Relaxed structures from a DFT study of CH2N adsorbed on Mo(110)

They can include metastable forms and reference structures, such as a clean host or a free molecule. Learned potentials proposed many of the starting structures, and made any amorphous part.

A slab (CH2Mo64N), relaxed in rev-vdW-DF2 with the first 32 atoms held:
68
Lattice="10.9074 0 0 -3.6358 10.2836 0 0 0 22.5" pbc="T T F"
Mo 0 0 6
Mo 2.727 0 6
Mo 5.454 0 6
Mo 8.181 0 6
Mo -0.909 2.571 6
Mo 1.818 2.571 6
Mo 4.545 2.571 6
Mo 7.272 2.571 6
Mo -1.818 5.142 6
Mo 0.909 5.142 6
Mo 3.636 5.142 6
Mo 6.363 5.142 6
Mo -2.727 7.713 6
Mo 0 7.713 6
Mo 2.727 7.713 6
Mo 5.454 7.713 6
Mo 0.909 1.285 8.226
Mo 3.636 1.285 8.226
Mo 6.363 1.285 8.226
Mo 9.089 1.285 8.226
Mo 0 3.856 8.226
Mo 2.727 3.856 8.226
Mo 5.454 3.856 8.226
Mo 8.181 3.856 8.226
Mo -0.909 6.427 8.226
Mo 1.818 6.427 8.226
Mo 4.545 6.427 8.226
Mo 7.272 6.427 8.226
Mo -1.818 8.998 8.226
Mo 0.909 8.998 8.226
Mo 3.636 8.998 8.226
Mo 6.363 8.998 8.226
Mo 8.201 0.026 10.422
Mo 0.894 5.104 10.422
Mo 1.82 2.567 10.464
Mo 4.545 2.572 10.464
Mo 7.267 2.571 10.462
Mo 9.996 2.566 10.463
Mo 3.626 5.147 10.482
Mo 6.349 5.148 10.467
Mo 9.084 5.14 10.464
Mo -2.727 7.712 10.453
Mo 0.003 7.706 10.476
Mo 2.723 7.707 10.457
Mo 5.449 7.719 10.479
Mo -3.627 10.281 10.466
Mo -0.903 10.278 10.463
Mo 1.823 10.272 10.48
Mo 0.915 1.291 12.595
Mo 3.655 1.263 12.609
Mo 6.377 1.279 12.591
Mo 9.081 1.275 12.591
Mo 8.19 3.847 12.59
Mo 0.015 3.853 12.596
Mo 2.719 3.881 12.609
Mo 5.44 3.867 12.614
Mo -0.928 6.417 12.585
Mo 1.787 6.399 12.613
Mo 7.259 6.442 12.616
Mo -1.796 8.985 12.617
Mo 3.642 8.988 12.623
Mo 6.402 9.003 12.592
Mo 4.636 6.41 12.694
Mo 0.862 9.043 12.712
N 2.219 7.942 13.892
C 3.482 7.871 14.516
H 3.822 6.833 14.79
H 3.703 8.566 15.339

A slab (CH2Mo64N), relaxed in rev-vdW-DF2 with the first 32 atoms held:
68
Lattice="10.9074 0 0 -3.6358 10.2836 0 0 0 22.5" pbc="T T F"
Mo 0 0 6
Mo 2.727 0 6
Mo 5.454 0 6
Mo 8.181 0 6
Mo -0.909 2.571 6
Mo 1.818 2.571 6
Mo 4.545 2.571 6
Mo 7.272 2.571 6
Mo -1.818 5.142 6
Mo 0.909 5.142 6
Mo 3.636 5.142 6
Mo 6.363 5.142 6
Mo -2.727 7.713 6
Mo 0 7.713 6
Mo 2.727 7.713 6
Mo 5.454 7.713 6
Mo 0.909 1.285 8.226
Mo 3.636 1.285 8.226
Mo 6.363 1.285 8.226
Mo 9.089 1.285 8.226
Mo 0 3.856 8.226
Mo 2.727 3.856 8.226
Mo 5.454 3.856 8.226
Mo 8.181 3.856 8.226
Mo -0.909 6.427 8.226
Mo 1.818 6.427 8.226
Mo 4.545 6.427 8.226
Mo 7.272 6.427 8.226
Mo -1.818 8.998 8.226
Mo 0.909 8.998 8.226
Mo 3.636 8.998 8.226
Mo 6.363 8.998 8.226
Mo -1.794 5.152 10.431
Mo 1.817 10.258 10.431
Mo 8.172 0.002 10.474
Mo 10.906 0.001 10.459
Mo 1.82 2.575 10.461
Mo 4.546 2.55 10.465
Mo 7.264 2.576 10.485
Mo 9.994 2.579 10.474
Mo 0.913 5.142 10.457
Mo 3.634 5.143 10.46
Mo 6.383 5.147 10.466
Mo -2.725 7.715 10.464
Mo 0.002 7.711 10.467
Mo 2.728 7.709 10.457
Mo 5.451 7.71 10.461
Mo -0.911 10.281 10.464
Mo 9.176 1.224 12.615
Mo 0.906 1.282 12.609
Mo 3.645 1.279 12.583
Mo -0.012 3.848 12.607
Mo 2.702 3.857 12.616
Mo 5.358 3.924 12.648
Mo -0.917 6.399 12.591
Mo 1.82 6.426 12.596
Mo 7.282 6.421 12.583
Mo 4.536 6.45 12.616
Mo -1.811 8.993 12.597
Mo 0.933 9.015 12.591
Mo 3.64 9.012 12.607
Mo 6.365 9.002 12.609
Mo 6.377 1.291 12.666
Mo 8.18 3.841 12.666
N 6.775 2.922 13.916
C 5.943 3.511 14.843
H 5.239 2.871 15.385
H 6.313 4.389 15.384

A slab (CH2Mo64N), relaxed in rev-vdW-DF2 with the first 32 atoms held:
68
Lattice="10.9074 0 0 -3.6358 10.2836 0 0 0 22.5" pbc="T T F"
Mo 0 0 6
Mo 2.727 0 6
Mo 5.454 0 6
Mo 8.181 0 6
Mo -0.909 2.571 6
Mo 1.818 2.571 6
Mo 4.545 2.571 6
Mo 7.272 2.571 6
Mo -1.818 5.142 6
Mo 0.909 5.142 6
Mo 3.636 5.142 6
Mo 6.363 5.142 6
Mo -2.727 7.713 6
Mo 0 7.713 6
Mo 2.727 7.713 6
Mo 5.454 7.713 6
Mo 0.909 1.285 8.226
Mo 3.636 1.285 8.226
Mo 6.363 1.285 8.226
Mo 9.089 1.285 8.226
Mo 0 3.856 8.226
Mo 2.727 3.856 8.226
Mo 5.454 3.856 8.226
Mo 8.181 3.856 8.226
Mo -0.909 6.427 8.226
Mo 1.818 6.427 8.226
Mo 4.545 6.427 8.226
Mo 7.272 6.427 8.226
Mo -1.818 8.998 8.226
Mo 0.909 8.998 8.226
Mo 3.636 8.998 8.226
Mo 6.363 8.998 8.226
Mo 7.246 2.561 10.432
Mo 0.004 7.735 10.435
Mo 2.727 0.003 10.459
Mo 8.181 0.001 10.467
Mo 1.821 2.567 10.45
Mo 4.545 2.57 10.46
Mo 9.986 2.57 10.479
Mo 0.889 5.149 10.483
Mo 3.632 5.142 10.463
Mo 6.368 5.133 10.472
Mo 9.084 5.128 10.464
Mo -2.714 7.713 10.471
Mo 2.724 7.711 10.465
Mo 5.453 7.711 10.453
Mo -3.634 10.282 10.457
Mo 1.817 10.282 10.466
Mo 0.92 1.265 12.606
Mo 3.639 1.299 12.594
Mo 6.369 1.317 12.602
Mo 9.077 1.273 12.578
Mo 2.719 3.853 12.603
Mo 5.506 3.864 12.603
Mo 1.807 6.436 12.59
Mo 4.526 6.43 12.613
Mo 7.176 6.506 12.589
Mo -1.816 8.994 12.607
Mo 0.898 8.998 12.596
Mo 3.633 9.001 12.588
Mo 6.366 9.001 12.617
Mo 0.09 3.789 12.657
Mo 8.209 3.914 12.689
Mo -0.94 6.424 12.703
N -1.279 4.665 13.952
C -1.125 5.701 14.852
H -0.186 5.75 15.413
H -2.017 6.045 15.391
